Relaxed structures from a DFT study of these cases:
- Si in place of one Ru atom 0.2 Å below the Ru/Si-terminated CsCl-type RuSi(110) surface
- Si in place of one Ru atom 2.2 Å below the Ru/Si-terminated CsCl-type RuSi(110) surface
- Si in place of one Ru atom 4.2 Å below the Ru/Si-terminated CsCl-type RuSi(110) surface

They can include metastable forms, forms that only their symmetry keeps from distorting, and reference structures, such as a clean host or a free molecule. Many lattices were held, and may come from another functional. Learned potentials proposed many of the starting structures, and made any amorphous part.

A slab (35 Ru and 37 Si atoms), relaxed in rev-vdW-DF2 with the first 24 atoms held:
72
Lattice="8.7915 0 0 -2.9305 8.2887 0 0 0 23.9" pbc="T T F"
Ru 4.396 0 5.5
Si 1.954 0.691 5.5
Ru -0.488 1.381 5.5
Si 5.861 2.072 5.5
Ru 3.419 2.763 5.5
Si 0.977 3.454 5.5
Ru -1.465 4.144 5.5
Si 4.884 4.835 5.5
Ru 2.442 5.526 5.5
Si 0 6.216 5.5
Ru -2.442 6.907 5.5
Si 3.907 7.598 5.5
Si 0 0 7.572
Ru 6.349 0.691 7.572
Si 3.907 1.381 7.572
Ru 1.465 2.072 7.572
Si -0.977 2.763 7.572
Ru 5.373 3.454 7.572
Si 2.93 4.144 7.572
Ru 0.488 4.835 7.572
Si -1.954 5.526 7.572
Ru 4.396 6.216 7.572
Si 1.954 6.907 7.572
Ru -0.489 7.598 7.572
Ru 4.41 0.004 9.637
Si 1.959 0.681 9.637
Ru 8.298 1.379 9.635
Si 5.861 2.073 9.638
Ru 3.423 2.766 9.635
Si 0.971 3.464 9.638
Ru 7.312 4.141 9.638
Si 4.882 4.835 9.644
Ru 2.449 5.532 9.639
Si 0 6.217 9.612
Ru 6.342 6.902 9.639
Si 3.909 7.599 9.644
Si -0.001 0.007 11.73
Ru 6.362 0.697 11.738
Si 3.91 1.391 11.731
Ru 1.464 2.073 11.666
Si 7.812 2.754 11.73
Ru 5.36 3.449 11.737
Si 2.932 4.138 11.729
Ru 0.477 4.833 11.671
Si -1.939 5.535 11.743
Ru 4.396 6.217 11.736
Si 1.94 6.898 11.743
Ru -0.476 7.601 11.669
Si 1.98 0.633 13.67
Si 0.952 3.51 13.67
Ru -0.375 1.422 13.785
Si 5.861 2.073 13.843
Ru 3.306 2.719 13.781
Ru -1.462 4.146 13.773
Si 4.867 4.835 13.82
Ru 2.398 5.514 13.764
Ru -2.395 6.92 13.762
Si 3.923 7.6 13.819
Ru 1.461 8.287 13.771
Si 0.002 6.212 14.078
Ru 4.398 6.221 15.742
Ru 6.435 0.693 15.758
Si 1.468 2.07 15.755
Ru 5.28 3.459 15.758
Ru 0.587 4.476 15.81
Ru -0.58 7.94 15.808
Si -1.928 5.538 15.915
Si 1.929 6.893 15.915
Si 4.103 1.344 15.975
Si 7.61 2.808 15.993
Si 5.787 8.166 16.049
Si 3.005 4.285 16.075

A slab (35 Ru and 37 Si atoms), relaxed in rev-vdW-DF2 with the first 24 atoms held:
72
Lattice="8.7915 0 0 -2.9305 8.2887 0 0 0 23.9" pbc="T T F"
Ru 4.396 0 5.5
Si 1.954 0.691 5.5
Ru -0.488 1.381 5.5
Si 5.861 2.072 5.5
Ru 3.419 2.763 5.5
Si 0.977 3.454 5.5
Ru -1.465 4.144 5.5
Si 4.884 4.835 5.5
Ru 2.442 5.526 5.5
Si 0 6.216 5.5
Ru -2.442 6.907 5.5
Si 3.907 7.598 5.5
Si 0 0 7.572
Ru 6.349 0.691 7.572
Si 3.907 1.381 7.572
Ru 1.465 2.072 7.572
Si -0.977 2.763 7.572
Ru 5.373 3.454 7.572
Si 2.93 4.144 7.572
Ru 0.488 4.835 7.572
Si -1.954 5.526 7.572
Ru 4.396 6.216 7.572
Si 1.954 6.907 7.572
Ru -0.489 7.598 7.572
Ru 4.396 0.003 9.644
Si 1.956 0.694 9.629
Ru -0.474 1.383 9.647
Si 5.87 2.073 9.639
Ru 3.424 2.766 9.646
Si 0.974 3.452 9.638
Ru -1.465 4.144 9.64
Si 4.881 4.831 9.629
Ru 2.435 5.526 9.646
Si -0.001 6.215 9.631
Ru 6.335 6.907 9.642
Si 3.903 7.602 9.629
Ru 6.369 0.698 11.709
Si 3.921 1.381 11.715
Ru 1.491 2.08 11.732
Ru 5.419 3.468 11.72
Si 2.923 4.138 11.719
Ru 0.444 4.814 11.722
Si 6.829 5.533 11.674
Ru 4.37 6.198 11.73
Si 1.95 6.91 11.717
Ru -0.499 7.586 11.706
Si -2.925 8.273 11.734
Si -0.968 2.76 11.75
Ru 4.408 0.01 13.73
Ru -0.443 1.325 13.729
Ru 6.357 6.81 13.729
Si 1.978 0.706 13.832
Si 5.905 2.03 13.798
Ru 3.52 2.792 13.764
Si 1.008 3.397 13.81
Si 4.757 4.903 13.819
Ru 2.331 5.486 13.773
Si 0.018 6.339 13.806
Si 3.891 7.592 13.832
Si 7.263 4.303 13.944
Ru 5.683 3.578 15.662
Ru 0.131 4.747 15.652
Ru 6.359 0.717 15.757
Ru 1.521 2.125 15.763
Ru 4.316 6.21 15.773
Ru -0.5 7.625 15.765
Si 3.96 1.427 15.94
Si 2.974 4.128 15.906
Si 1.889 6.883 15.944
Si -0.006 0.029 15.991
Si -0.853 2.485 16.249
Si 6.691 5.859 16.277

A slab (35 Ru and 37 Si atoms), relaxed in rev-vdW-DF2 with the first 24 atoms held:
72
Lattice="8.7915 0 0 -2.9305 8.2887 0 0 0 23.9" pbc="T T F"
Ru 4.396 0 5.5
Si 1.954 0.691 5.5
Ru -0.488 1.381 5.5
Si 5.861 2.072 5.5
Ru 3.419 2.763 5.5
Si 0.977 3.454 5.5
Ru -1.465 4.144 5.5
Si 4.884 4.835 5.5
Ru 2.442 5.526 5.5
Si 0 6.216 5.5
Ru -2.442 6.907 5.5
Si 3.907 7.598 5.5
Si 0 0 7.572
Ru 6.349 0.691 7.572
Si 3.907 1.381 7.572
Ru 1.465 2.072 7.572
Si -0.977 2.763 7.572
Ru 5.373 3.454 7.572
Si 2.93 4.144 7.572
Ru 0.488 4.835 7.572
Si -1.954 5.526 7.572
Ru 4.396 6.216 7.572
Si 1.954 6.907 7.572
Ru -0.489 7.598 7.572
Ru 4.393 0.002 9.629
Si 1.948 0.69 9.642
Ru 8.294 1.385 9.627
Si 5.872 2.07 9.638
Ru 3.422 2.767 9.629
Si 0.971 3.444 9.637
Ru -1.462 4.146 9.638
Si 4.892 4.846 9.636
Ru 2.441 5.529 9.631
Si -0.011 6.222 9.637
Ru -2.438 6.905 9.625
Si 3.912 7.598 9.641
Ru 6.343 0.695 11.702
Si 3.889 1.366 11.707
Ru 1.453 2.073 11.682
Ru 5.388 3.458 11.707
Si 2.933 4.138 11.713
Ru 0.488 4.84 11.716
Ru 4.414 6.223 11.687
Si 1.977 6.919 11.703
Ru -0.5 7.592 11.695
Si -2.929 8.285 11.684
Si -1.005 2.866 11.833
Si -1.924 5.449 11.816
Ru -0.479 1.369 13.703
Ru 3.407 2.749 13.702
Ru 2.49 5.529 13.72
Ru 6.359 6.866 13.742
Ru 1.442 8.263 13.733
Si 1.973 0.687 13.817
Si 5.904 2.132 13.771
Si 0.913 3.46 13.776
Si 4.917 4.815 13.802
Si -0.004 6.183 13.799
Si 3.896 7.576 13.813
Si 6.941 5.231 15.491
Ru 6.329 0.717 15.712
Ru 1.481 2.097 15.734
Ru 5.377 3.407 15.711
Ru 0.533 4.809 15.707
Si 2.986 4.163 15.844
Ru 4.443 6.243 15.804
Ru -0.558 7.559 15.799
Si -0.057 0.175 15.856
Si 3.869 1.294 15.897
Si -0.964 2.772 15.885
Si 1.964 6.923 15.874
Si 6.413 6.684 17.377

A slab (35 Ru and 37 Si atoms), relaxed in rev-vdW-DF2 with the first 24 atoms held:
72
Lattice="8.7915 0 0 -2.9305 8.2887 0 0 0 23.9" pbc="T T F"
Ru 4.396 0 5.5
Si 1.954 0.691 5.5
Ru -0.488 1.381 5.5
Si 5.861 2.072 5.5
Ru 3.419 2.763 5.5
Si 0.977 3.454 5.5
Ru -1.465 4.144 5.5
Si 4.884 4.835 5.5
Ru 2.442 5.526 5.5
Si 0 6.216 5.5
Ru -2.442 6.907 5.5
Si 3.907 7.598 5.5
Si 0 0 7.572
Ru 6.349 0.691 7.572
Si 3.907 1.381 7.572
Ru 1.465 2.072 7.572
Si -0.977 2.763 7.572
Ru 5.373 3.454 7.572
Si 2.93 4.144 7.572
Ru 0.488 4.835 7.572
Si -1.954 5.526 7.572
Ru 4.396 6.216 7.572
Si 1.954 6.907 7.572
Ru -0.489 7.598 7.572
Si 1.949 0.696 9.629
Ru 8.302 1.377 9.648
Si 5.866 2.077 9.635
Ru 3.417 2.756 9.646
Ru -1.463 4.15 9.646
Si 4.88 4.831 9.636
Ru 2.443 5.529 9.648
Si 0.005 6.212 9.635
Ru -2.424 6.913 9.65
Si 3.907 7.597 9.63
Ru 1.448 8.282 9.649
Si 0.977 3.453 9.65
Si 8.722 0.031 11.716
Ru 6.319 0.686 11.711
Si 3.921 1.44 11.714
Ru 1.468 2.037 11.708
Si -0.975 2.762 11.741
Ru 5.373 3.454 11.716
Si 2.929 4.144 11.741
Ru 0.489 4.86 11.707
Si 6.828 5.471 11.714
Ru 4.426 6.221 11.712
Si 2.018 6.875 11.716
Si -0.492 7.607 11.885
Ru 1.344 8.247 13.65
Ru -2.321 6.951 13.651
Ru 8.296 1.375 13.753
Si 5.842 2.067 13.847
Ru 3.402 2.755 13.752
Ru -1.448 4.154 13.75
Si 4.904 4.842 13.846
Ru 2.448 5.533 13.752
Si 3.907 7.598 13.838
Si 0.977 3.454 13.887
Si 1.92 0.773 13.981
Si 0.034 6.136 13.977
Ru 6.28 0.666 15.747
Ru 4.466 6.243 15.746
Ru 5.373 3.455 15.774
Ru -0.487 7.599 15.826
Ru 1.435 2.095 15.854
Ru 0.518 4.815 15.852
Si 8.771 0.038 15.999
Si 3.883 1.413 16.011
Si 7.783 2.748 16.009
Si 2.962 4.162 16.01
Si -1.928 5.497 16.01
Si 1.975 6.87 15.999
